Relaxed structures from a DFT study of these cases:
- an O vacancy with added H near the interface of amorphous HfO2 on amorphous InGaZn4O7
- an O vacancy near the interface of amorphous HfO2 on amorphous InGaZn4O7

They can include metastable forms and reference structures, such as a clean host or a free molecule. Learned potentials proposed many of the starting structures, and made any amorphous part.

A periodic cell (Ga11HHf40In11O156Zn44, charge +3), relaxed in r2SCAN:
263
Lattice="11 0 0 0 11 0 0 0 26.5684" pbc="T T T"
O 4.39 8.631 0.148
O 10.947 7.132 0.544
O 2.949 6.497 0.651
In 1.49 2.524 0.837
O 6.775 8.998 0.93
O 9.729 9.515 0.877
Zn 7.311 7.131 1.095
Zn 0.188 10.789 1.052
O 6.159 5.568 1.313
Zn 5.906 1.828 1.419
Zn 2.856 8.384 1.443
O 5.178 0.009 1.541
O 1.304 4.485 1.479
O 1.851 9.967 1.624
In 8 10.544 1.56
O 10.852 1.599 2.004
Zn 4.408 6.031 1.955
Zn 3.344 0.083 2.151
Zn 10.157 7.937 2.157
O 7.782 1.457 2.315
O 2.626 1.873 2.484
Zn 5.536 9.182 2.506
O 5.413 3.245 2.628
Ga 9.288 2.384 2.736
O 8.887 4.147 2.661
Zn 6.92 4.397 2.678
O 8.413 7.263 2.779
O 4.27 7.81 2.887
Zn 1.458 5.186 3.222
O 3.437 5.438 3.622
O 0.089 6.515 3.64
O 7.053 9.994 3.612
Zn 0.955 1.869 3.684
In 3.721 3.231 3.735
O 10.207 9.191 3.952
O 4.042 10.56 4.037
In 9.049 5.71 4.105
Zn 5.828 0.325 4.34
Zn 8.17 8.623 4.352
O 9.913 1.899 4.493
O 1.71 3.525 4.472
O 2.166 8.345 4.52
O 7.089 4.923 4.623
Ga 3.627 7.076 4.567
Ga 0.38 7.962 4.749
Zn 10.052 10.968 4.703
O 1.238 0.344 5.049
O 5.048 2.061 5.041
Ga 2.649 10.061 5.045
Zn 6.342 3.406 5.427
O 8.258 7.234 5.692
O 5.015 7.428 5.772
Zn 1.038 4.691 5.932
O 10.045 4.97 5.858
Zn 9.535 3.081 6.06
Zn 6.526 6.177 6.086
O 2.365 6.087 6.312
O 8.987 10.548 6.277
Zn 5.138 9.175 6.444
O 6.028 10.869 6.48
Ga 1.214 1.388 6.598
O 0.119 7.922 6.567
Zn 4.684 1.363 6.787
O 7.75 2.466 6.774
O 3.181 9.554 6.784
O 0.39 2.963 6.948
O 5.34 4.541 6.865
Ga 7.694 0.575 7.022
In 9.484 6.566 7.306
Zn 10.294 9.555 7.335
O 2.868 1.238 7.402
Zn 3.704 5.306 7.495
Zn 2.02 7.657 7.532
O 0.407 0.158 7.751
O 7.618 5.566 7.965
In 6.597 3.683 8.368
Ga 2.605 10.521 8.37
O 5.252 2.081 8.526
Zn 0.576 3.831 8.724
O 10.622 5.506 8.745
O 9.543 8.38 8.75
O 7.729 0.401 8.896
O 2.543 4.105 8.921
O 3.546 6.869 8.904
O 1.645 9.007 8.926
Zn 3.337 2.343 9.229
O 6.383 8.306 9.204
O 4.209 10.379 9.377
Ga 0.289 0.857 9.464
Zn 5.776 0.58 9.601
Zn 4.436 8.436 9.624
In 6.762 6.374 9.677
O 10.504 2.47 9.79
In 8.034 9.464 9.786
O 2.058 0.791 9.9
O 5.33 4.913 10.112
Zn 8.604 1.665 10.223
In 0.112 8.889 10.34
O 10.125 10.772 10.347
O 7.37 3.173 10.387
In 3.222 5.457 10.457
Ga 10.268 5.897 10.473
O 8.422 6.153 10.939
O 4.114 2.027 11.086
O 0.584 7.017 11.089
O 6.582 10.658 11.2
H 5.905 9.897 11.278
Zn 5.579 3.338 11.382
In 3.39 10.838 11.456
O 8.973 8.857 11.554
O 4.677 9.035 11.563
Zn 8.39 4.287 11.665
O 10.39 4.49 11.684
Zn 10.779 2.6 11.811
O 1.629 9.69 11.929
O 2.197 4.473 12.064
O 9.047 1.556 12.246
O 3.659 6.63 12.238
Zn 2.072 7.842 12.249
Zn 2.679 2.585 12.258
Zn 9.438 10.627 12.269
Zn 8.328 7.416 12.622
O 1.033 1.665 12.896
Ga 4.927 7.806 12.878
Zn 0.531 5.392 13.081
O 5.148 3.973 13.191
Zn 6.258 10.906 13.213
O 6.523 7.001 13.308
O 4.302 0.33 13.351
O 8.204 4.1 13.559
Zn 3.449 5.003 13.571
Zn 1.044 10.724 13.686
O 1.365 7.051 13.837
O 6.637 1.706 13.876
Ga 8.373 2.282 13.908
O 9.566 6.617 13.883
O 10.202 9.912 13.891
Zn 6.487 5.062 13.976
O 3.001 2.822 14.243
O 7.157 9.575 14.276
Zn 10.739 8.072 14.397
O 10.928 4.161 14.58
O 4.487 8.25 14.644
Hf 4.888 2.27 14.738
O 2.14 9.589 14.9
Hf 1.134 2.568 14.956
Zn 3.982 10.247 14.985
O 9.427 1.503 15.194
Hf 9.287 5.182 15.325
O 3.091 5.633 15.375
Hf 8.775 10.3 15.405
Hf 2.51 7.582 15.537
O 1.029 0.742 15.553
O 7.268 5.881 15.576
Hf 6.557 7.853 15.559
O 5.103 3.754 16.037
O 4.728 0.739 16.091
O 8.46 8.323 16.118
O 8.169 3.698 16.192
O 0.642 7.821 16.224
O 7.534 0.479 16.493
O 10.268 9.912 16.648
O 1.852 3.247 16.715
Hf 1.312 10.239 16.924
O 5.385 6.631 16.966
O 5.849 9.146 16.962
Hf 3.357 4.615 17.148
O 9.767 5.977 17.08
O 2.955 8.844 17.161
Hf 8.72 2.051 17.278
Hf 6.625 4.74 17.387
Hf 10.108 7.952 17.55
Hf 5.874 0.116 17.703
O 1.954 0.696 18.072
O 10.241 3.492 18.061
O 2.923 6.303 18.169
Hf 4.494 7.955 18.197
O 10.203 0.995 18.263
O 7.27 2.948 18.364
Hf 0.911 2.306 18.497
O 4.892 4.332 18.482
O 7.688 5.855 18.718
O 0.389 9.315 18.693
O 8.732 8.704 18.908
O 7.559 0.41 18.953
O 4.792 9.907 18.988
O 2.322 3.866 19.109
O 5.115 1.53 19.194
Hf 9.566 5.111 19.178
O 0.165 6.716 19.183
Hf 9.372 10.625 19.592
O 5.631 7.428 19.828
Hf 4.197 3.283 20.086
Hf 1.786 5.695 20.06
Hf 7.66 7.716 20.308
Hf 7.229 2.051 20.363
O 8.659 3.679 20.423
O 0.656 2.043 20.492
O 2.746 7.576 20.549
Hf 1.138 8.886 20.467
Hf 4.386 0.03 20.564
O 2.422 10.402 20.573
O 10.96 4.682 20.736
O 9.009 1.167 20.845
O 8.97 6.421 20.934
O 5.891 3.477 21.1
O 10.886 10.417 21.062
O 3.358 1.738 21.17
O 3.506 4.984 21.171
O 8.357 9.549 21.274
O 6.189 0.547 21.423
Hf 10.049 2.781 21.573
Hf 4.683 7.42 21.677
Hf 1.604 0.808 21.86
O 4.706 9.486 21.887
O 10.954 8.009 22.045
O 6.702 8.023 22.161
O 1.386 5.964 22.298
Hf 10.186 5.928 22.484
O 5.718 5.92 22.625
O 7.803 2.552 22.662
Hf 6.585 10.067 22.732
O 1.682 3.222 22.917
Hf 9.887 9.904 22.852
O 10.847 1.183 22.959
Hf 6.518 4.108 22.985
O 1.629 9.726 22.962
Hf 2.897 4.666 23.128
O 10.275 3.977 23.216
O 8.248 5.516 23.444
O 3.548 7.332 23.351
Hf 1.515 7.716 23.48
O 4.592 3.512 23.626
O 8.279 10.916 23.557
O 2.428 0.994 23.763
O 8.829 8.296 23.776
Hf 7.097 7.11 24.101
O 5.708 0.619 24.234
Hf 0.498 2.502 24.512
O 10.93 6.737 24.472
O 6.035 8.918 24.51
Hf 7.74 1.537 24.648
O 10.79 9.691 24.727
O 2.426 5.717 24.834
Hf 4.066 1.909 24.86
Zn 9.11 4.18 24.917
O 7.163 3.602 24.975
Hf 1.849 10.456 24.966
O 9.526 2.119 25.119
O 5.587 6.138 25.245
O 2.145 8.45 25.288
Hf 3.901 7.189 25.462
O 2.371 2.95 25.556
Hf 9.841 8.124 25.639
O 3.647 0.056 25.802
O 10.955 4.136 25.751
O 8.175 7.035 25.912
O 0.828 0.888 26.045
Hf 5.544 10.207 26.073
O 7.268 0.417 26.313
Zn 5.889 4.431 26.261
O 5.084 2.643 26.401
Hf 1.086 5.656 26.411

A periodic cell (Ga11HHf40In11O156Zn44, charge +3), relaxed in r2SCAN:
263
Lattice="11 0 0 0 11 0 0 0 26.5684" pbc="T T T"
O 4.424 8.592 0.098
O 2.973 6.453 0.632
O 10.96 7.12 0.564
In 1.486 2.548 0.842
O 6.776 8.973 0.934
O 9.72 9.497 0.905
Zn 0.13 10.818 1.048
Zn 7.33 7.113 1.116
O 6.164 5.558 1.311
O 1.896 9.995 1.261
Zn 2.871 8.371 1.384
Zn 5.88 1.803 1.472
O 1.293 4.5 1.48
O 5.176 10.979 1.522
In 7.984 10.521 1.6
O 10.846 1.592 2.015
Zn 4.409 5.998 1.975
Zn 3.316 0.062 2.113
Zn 10.155 7.92 2.194
O 7.781 1.456 2.293
O 2.611 1.855 2.47
Zn 5.522 9.154 2.506
O 5.363 3.266 2.597
O 8.875 4.138 2.668
Zn 6.904 4.371 2.692
Ga 9.28 2.375 2.755
O 8.404 7.26 2.795
O 4.209 7.817 2.85
Zn 1.442 5.188 3.235
O 3.423 5.438 3.623
O 7.015 9.969 3.599
Zn 0.958 1.842 3.704
In 3.697 3.218 3.747
O 0.08 6.515 3.676
O 10.22 9.18 3.942
O 3.942 10.577 3.994
In 9.02 5.704 4.119
Zn 5.736 0.208 4.42
O 1.683 3.522 4.45
Zn 8.162 8.662 4.415
O 9.913 1.886 4.505
O 7.061 4.887 4.625
Ga 3.595 7.089 4.56
O 2.149 8.367 4.584
Zn 10.067 10.956 4.702
Ga 0.365 7.96 4.798
O 4.996 2.054 5.041
O 1.234 0.309 5.08
Ga 2.696 10.047 5.168
Zn 6.322 3.369 5.455
O 8.219 7.209 5.684
O 4.97 7.388 5.757
Zn 0.992 4.671 5.924
O 9.992 4.95 5.877
Zn 9.498 3.055 6.086
Zn 6.478 6.161 6.056
O 8.828 10.459 6.118
O 2.277 6.095 6.274
O 5.925 10.838 6.451
Ga 1.14 1.34 6.629
O 0.028 7.957 6.611
Zn 4.618 1.337 6.777
O 7.701 2.442 6.766
Zn 5.257 8.968 6.85
O 0.386 2.963 6.94
O 5.315 4.519 6.878
O 3.209 9.517 6.913
Ga 7.607 0.526 6.961
In 9.409 6.555 7.314
Zn 10.064 9.559 7.324
O 2.806 1.156 7.422
Zn 3.706 5.402 7.386
Zn 1.938 7.677 7.546
O 0.131 0.21 7.711
O 7.574 5.569 8.016
In 6.558 3.69 8.407
O 5.159 2.077 8.534
O 6.198 8.392 8.515
Ga 2.574 10.476 8.478
Zn 0.553 3.872 8.706
O 10.665 5.599 8.722
O 7.635 0.295 8.786
O 3.478 6.92 8.76
O 9.282 8.417 8.773
O 2.495 4.175 8.946
O 1.483 9.044 8.956
Zn 3.25 2.41 9.158
Ga 0.124 0.938 9.401
Zn 5.67 0.54 9.547
In 6.669 6.548 9.621
Zn 4.464 8.362 9.698
O 4.088 10.297 9.707
O 1.932 0.856 9.813
O 10.508 2.59 9.786
In 7.631 9.403 9.887
O 5.298 4.995 10.1
In 10.825 8.923 10.222
O 7.288 3.145 10.434
In 3.23 5.587 10.375
Ga 10.248 5.898 10.446
O 10.037 10.865 10.387
Zn 8.184 1.386 10.458
O 8.393 6.101 10.867
O 6.095 8.135 11.047
O 6.749 0.063 11.102
O 3.936 2.212 11.098
O 0.387 7.165 11.146
Zn 5.5 3.433 11.355
In 3.145 0.17 11.478
Zn 8.404 4.237 11.62
O 3.681 7.355 11.622
O 8.829 8.918 11.621
Zn 10.697 2.598 11.742
O 10.437 4.54 11.699
O 1.558 9.915 12.007
Zn 1.953 8.045 12.115
Zn 2.534 2.887 12.222
O 2.344 4.823 12.165
O 9.05 1.592 12.345
Zn 9.513 10.664 12.276
Zn 8.402 7.245 12.507
Ga 5.187 7.739 12.63
Zn 6.225 0.181 12.902
O 1.029 1.814 12.894
Zn 0.505 5.508 13.073
O 5.157 4.047 13.207
H 7.66 9.323 13.21
O 4.304 0.321 13.261
O 6.642 6.95 13.474
O 8.274 4.119 13.561
O 1.452 7.156 13.742
Zn 3.476 4.916 13.774
Zn 1.062 10.78 13.751
O 6.637 1.789 13.949
O 9.629 6.592 13.879
O 10.232 9.921 13.905
Ga 8.4 2.31 13.992
Zn 6.568 5 14.028
O 7.259 9.792 13.968
O 2.997 2.895 14.239
Zn 10.753 8.079 14.362
O 4.589 8.258 14.392
O 10.99 4.23 14.617
Hf 4.878 2.294 14.767
O 2.243 9.672 14.936
Zn 4.122 10.222 14.899
Hf 1.125 2.6 14.97
O 9.492 1.516 15.251
Hf 9.325 5.176 15.353
Hf 2.54 7.659 15.424
Hf 8.868 10.302 15.444
O 3.121 5.706 15.458
O 1.047 0.76 15.562
Hf 6.511 7.739 15.564
O 7.308 5.825 15.67
O 8.399 8.366 15.989
O 4.739 0.745 16.066
O 5.105 3.768 16.053
O 8.218 3.65 16.192
O 0.675 7.766 16.151
O 7.554 0.447 16.46
O 10.339 9.868 16.649
O 1.884 3.263 16.725
O 5.781 9.171 16.827
Hf 1.393 10.261 16.943
O 5.393 6.63 16.961
O 9.788 5.975 17.114
Hf 3.373 4.633 17.221
O 2.954 8.782 17.158
Hf 8.765 2.014 17.313
Hf 6.668 4.687 17.43
Hf 10.233 7.913 17.589
Hf 5.893 0.109 17.678
O 2.041 0.706 18.077
O 10.264 3.461 18.076
Hf 4.496 7.94 18.201
O 10.269 0.948 18.254
O 3 6.285 18.313
O 7.306 2.934 18.379
Hf 0.948 2.292 18.513
O 4.926 4.303 18.503
O 7.704 5.823 18.742
O 0.497 9.285 18.676
O 7.609 0.418 18.913
O 8.786 8.671 18.865
O 4.843 9.883 18.963
O 2.358 3.846 19.122
O 5.133 1.504 19.175
Hf 9.596 5.094 19.207
O 0.21 6.72 19.183
Hf 9.397 10.601 19.612
O 5.662 7.427 19.82
Hf 4.228 3.245 20.111
Hf 1.826 5.669 20.122
Hf 7.699 7.701 20.299
Hf 7.268 2.039 20.386
O 8.701 3.668 20.434
O 0.707 2.008 20.494
Hf 1.178 8.869 20.488
Hf 4.426 0.001 20.561
O 2.766 7.559 20.636
O 2.465 10.38 20.61
O 0.006 4.659 20.724
O 9.055 1.164 20.825
O 9.014 6.412 20.936
O 5.924 3.459 21.102
O 10.917 10.389 21.062
O 3.418 1.7 21.209
O 3.525 4.928 21.204
O 8.396 9.53 21.24
O 6.235 0.521 21.396
Hf 10.108 2.769 21.58
Hf 4.733 7.399 21.689
Hf 1.645 0.787 21.913
O 4.756 9.467 21.878
O 0.004 7.975 22.046
O 6.755 8.003 22.154
O 1.416 5.91 22.322
Hf 10.198 5.932 22.532
O 7.823 2.529 22.647
O 5.771 5.897 22.604
Hf 6.636 10.049 22.727
O 10.857 1.16 22.949
O 1.688 3.131 22.877
Hf 9.966 9.875 22.889
Hf 6.547 4.086 23.004
O 1.6 9.714 23.017
O 10.309 3.97 23.213
Hf 2.893 4.581 23.15
O 3.612 7.341 23.369
O 8.285 5.493 23.458
Hf 1.577 7.684 23.481
O 8.333 10.892 23.535
O 4.619 3.48 23.62
O 2.405 0.951 23.835
O 8.901 8.254 23.761
Hf 7.141 7.097 24.108
O 5.758 0.595 24.205
Hf 0.527 2.448 24.526
O 10.968 6.725 24.486
O 6.114 8.907 24.494
Hf 7.765 1.495 24.653
O 2.449 5.687 24.811
O 10.787 9.716 24.796
Hf 4.098 1.878 24.872
Zn 9.15 4.136 24.927
O 7.201 3.568 24.977
O 9.554 2.093 25.11
Hf 1.875 10.413 25.097
O 5.635 6.09 25.221
O 2.148 8.381 25.303
O 2.416 2.951 25.542
Hf 3.942 7.126 25.46
O 10.999 4.107 25.747
Hf 9.868 8.118 25.674
O 3.712 0.034 25.788
O 8.194 7.042 25.92
O 0.835 0.92 26.062
Hf 5.592 10.173 26.071
O 7.323 0.357 26.295
Zn 5.933 4.395 26.282
O 5.136 2.598 26.392
Hf 1.106 5.658 26.404

A periodic cell (Ga11HHf40In11O156Zn44, charge +3), relaxed in r2SCAN:
263
Lattice="11 0 0 0 11 0 0 0 26.5684" pbc="T T T"
O 4.433 8.603 0.114
O 10.976 7.118 0.546
O 2.977 6.477 0.643
In 1.512 2.518 0.852
O 6.806 8.987 0.902
O 9.745 9.5 0.881
Zn 0.183 10.794 1.038
Zn 7.335 7.114 1.08
O 6.172 5.555 1.296
Zn 2.867 8.378 1.365
Zn 5.877 1.808 1.466
O 1.321 4.481 1.494
O 1.879 9.968 1.498
O 5.164 10.986 1.523
In 8.015 10.54 1.552
Zn 4.413 5.983 1.949
O 10.872 1.581 2.011
Zn 3.332 0.055 2.196
Zn 10.186 7.928 2.167
O 7.796 1.463 2.273
O 2.621 1.856 2.513
Zn 5.556 9.181 2.451
O 5.375 3.265 2.62
O 8.896 4.142 2.614
Ga 9.303 2.381 2.712
Zn 6.923 4.366 2.657
O 8.43 7.248 2.755
O 4.279 7.824 2.832
Zn 1.451 5.166 3.259
O 3.431 5.456 3.626
O 7.034 9.976 3.585
Zn 0.964 1.848 3.729
O 0.094 6.512 3.664
In 3.71 3.219 3.773
O 10.221 9.169 3.95
In 9.057 5.685 4.076
O 3.966 10.559 4.068
Zn 8.172 8.625 4.319
Zn 5.769 0.183 4.454
O 9.918 1.905 4.474
O 1.699 3.521 4.494
Ga 3.631 7.145 4.469
O 7.101 4.87 4.595
O 2.164 8.363 4.595
Zn 10.052 10.968 4.637
Ga 0.379 7.943 4.797
O 5.014 2.027 5.05
O 1.207 0.296 5.122
Ga 2.677 10.052 5.202
Zn 6.337 3.356 5.415
O 8.224 7.21 5.634
O 4.892 7.295 5.842
O 9.985 4.93 5.864
Zn 0.99 4.614 6.003
Zn 6.541 6.147 6.021
Zn 9.47 3.04 6.063
O 8.843 10.576 6.105
O 2.188 6.075 6.338
O 5.938 10.829 6.509
O 0.011 7.958 6.609
Ga 1.101 1.289 6.693
Zn 4.594 1.321 6.777
O 7.678 2.463 6.786
O 5.316 4.506 6.803
Zn 5.215 8.969 6.876
O 3.197 9.505 6.942
Ga 7.606 0.564 7.003
O 0.316 2.901 6.989
Zn 3.917 5.744 7.121
Zn 10.017 9.566 7.219
In 9.378 6.527 7.28
O 2.79 1.139 7.442
Zn 1.892 7.641 7.574
O 0.186 0.103 7.818
O 7.518 5.601 7.991
In 6.498 3.725 8.39
O 5.138 2.081 8.535
O 6.128 8.358 8.517
Ga 2.581 10.441 8.526
O 9.147 8.425 8.614
O 10.533 5.522 8.738
O 3.48 6.874 8.719
O 7.73 0.316 8.839
Zn 0.344 3.749 8.792
O 1.543 8.956 9.05
Zn 3.228 2.402 9.167
O 2.19 3.985 9.322
Ga 0.199 0.831 9.511
Zn 5.696 0.62 9.607
In 6.643 6.527 9.651
Zn 4.399 8.324 9.723
O 4.146 10.288 9.71
O 10.287 2.362 9.831
O 2.023 0.826 9.87
In 7.48 9.401 9.858
O 5.243 4.979 10.049
In 10.668 8.719 10.01
In 3.155 5.545 10.319
Zn 8.182 1.492 10.449
O 7.264 3.212 10.422
Ga 10.189 5.828 10.48
O 10.671 10.647 10.774
O 8.358 6.113 10.906
O 6.73 0.062 11.15
O 3.974 2.252 11.13
O 0.386 7.101 11.073
O 6.084 8.111 11.062
Zn 5.507 3.479 11.372
O 8.84 8.874 11.399
In 3.389 0.231 11.511
O 3.647 7.397 11.52
H 1.016 10.313 11.536
Zn 8.347 4.281 11.676
O 10.425 4.474 11.704
Zn 10.65 2.535 11.788
Zn 1.9 8.01 12.01
O 1.762 9.994 12.134
Zn 2.494 2.936 12.175
O 2.36 4.875 12.219
Zn 9.338 10.559 12.232
O 9.011 1.514 12.313
Zn 8.268 7.4 12.538
Ga 5.12 7.737 12.629
O 1.031 1.835 12.915
Zn 0.526 5.516 13.061
Zn 6.371 10.918 13.051
O 5.194 4.041 13.209
O 4.417 0.286 13.311
O 6.548 6.899 13.458
O 8.272 4.099 13.584
O 1.418 7.234 13.682
Zn 3.53 4.912 13.798
O 9.564 6.643 13.841
O 10.216 9.943 13.847
O 6.655 1.71 13.925
Zn 0.976 10.895 13.877
Ga 8.385 2.287 13.959
Zn 6.563 4.997 14.101
O 3.039 2.888 14.211
O 7.221 9.579 14.187
Zn 10.719 8.108 14.34
O 4.484 8.273 14.343
O 0.016 4.293 14.612
Hf 4.922 2.279 14.742
Hf 1.186 2.693 14.982
O 2.197 9.76 14.977
Zn 4.122 10.225 14.959
O 9.447 1.497 15.22
Hf 9.34 5.236 15.355
O 3.097 5.746 15.441
Hf 2.507 7.702 15.386
Hf 8.786 10.294 15.382
Hf 6.574 7.841 15.495
O 1.016 0.886 15.638
O 7.347 5.891 15.667
O 5.157 3.803 16.001
O 4.733 0.787 16.087
O 0.645 7.73 16.111
O 8.451 8.345 16.119
O 8.259 3.706 16.198
O 7.562 0.461 16.49
O 10.351 9.887 16.553
O 1.932 3.333 16.732
O 5.735 9.197 16.777
O 5.387 6.641 16.921
Hf 1.369 10.314 16.96
O 9.815 5.991 17.14
Hf 3.417 4.696 17.21
O 2.919 8.786 17.152
Hf 8.788 2.035 17.273
Hf 6.689 4.718 17.409
Hf 10.177 7.979 17.521
Hf 5.896 0.133 17.678
O 2.059 0.745 18.094
O 10.286 3.484 18.072
O 10.271 0.963 18.238
Hf 4.506 7.952 18.154
O 7.311 2.924 18.344
O 3.021 6.307 18.332
Hf 0.964 2.33 18.509
O 4.951 4.303 18.486
O 0.421 9.353 18.645
O 7.709 5.841 18.746
O 7.595 0.397 18.938
O 8.777 8.688 18.882
O 4.86 9.887 18.947
O 2.372 3.866 19.134
O 5.138 1.514 19.173
Hf 9.607 5.122 19.203
O 0.259 6.802 19.24
Hf 9.402 10.614 19.588
O 5.652 7.434 19.8
Hf 4.229 3.252 20.095
Hf 1.837 5.689 20.123
Hf 7.691 7.704 20.288
Hf 7.266 2.034 20.356
O 8.699 3.671 20.406
Hf 1.133 8.826 20.428
O 0.698 2.022 20.487
Hf 4.407 10.992 20.538
O 2.446 10.35 20.554
O 0.003 4.674 20.723
O 2.75 7.571 20.659
O 9.053 1.163 20.822
O 9.015 6.42 20.932
O 10.92 10.38 21.049
O 5.927 3.452 21.095
O 3.395 1.696 21.17
O 3.561 4.967 21.192
O 8.393 9.536 21.249
O 6.214 0.527 21.391
Hf 10.091 2.773 21.569
Hf 4.724 7.394 21.663
Hf 1.635 0.758 21.858
O 4.738 9.465 21.867
O 10.995 7.989 22.044
O 6.741 8.011 22.14
O 1.418 5.926 22.32
Hf 10.211 5.93 22.514
O 7.845 2.534 22.639
O 5.781 5.901 22.602
Hf 6.616 10.057 22.711
O 10.875 1.169 22.935
O 1.723 3.204 22.913
Hf 9.931 9.875 22.852
Hf 6.56 4.087 22.983
O 1.647 9.725 22.982
Hf 2.938 4.639 23.146
O 10.316 3.967 23.207
O 8.29 5.493 23.446
O 3.607 7.3 23.356
Hf 1.578 7.704 23.458
O 8.317 10.89 23.535
O 4.637 3.49 23.625
O 2.421 0.985 23.779
O 8.887 8.255 23.75
Hf 7.135 7.096 24.084
O 5.748 0.6 24.205
Hf 0.548 2.469 24.506
O 10.98 6.731 24.469
O 6.086 8.904 24.487
Hf 7.777 1.507 24.638
O 10.803 9.694 24.742
O 2.467 5.686 24.842
Hf 4.097 1.888 24.859
Zn 9.156 4.142 24.916
O 7.206 3.572 24.965
Hf 1.874 10.435 24.996
O 9.566 2.093 25.098
O 5.632 6.104 25.221
O 2.177 8.418 25.278
Hf 3.945 7.147 25.453
O 2.417 2.932 25.567
Hf 9.878 8.109 25.641
O 0 4.11 25.746
O 3.691 0.03 25.767
O 8.205 7.03 25.897
O 0.854 0.891 26.047
Hf 5.582 10.187 26.049
O 7.308 0.379 26.284
Zn 5.93 4.398 26.253
O 5.131 2.606 26.393
Hf 1.116 5.639 26.415
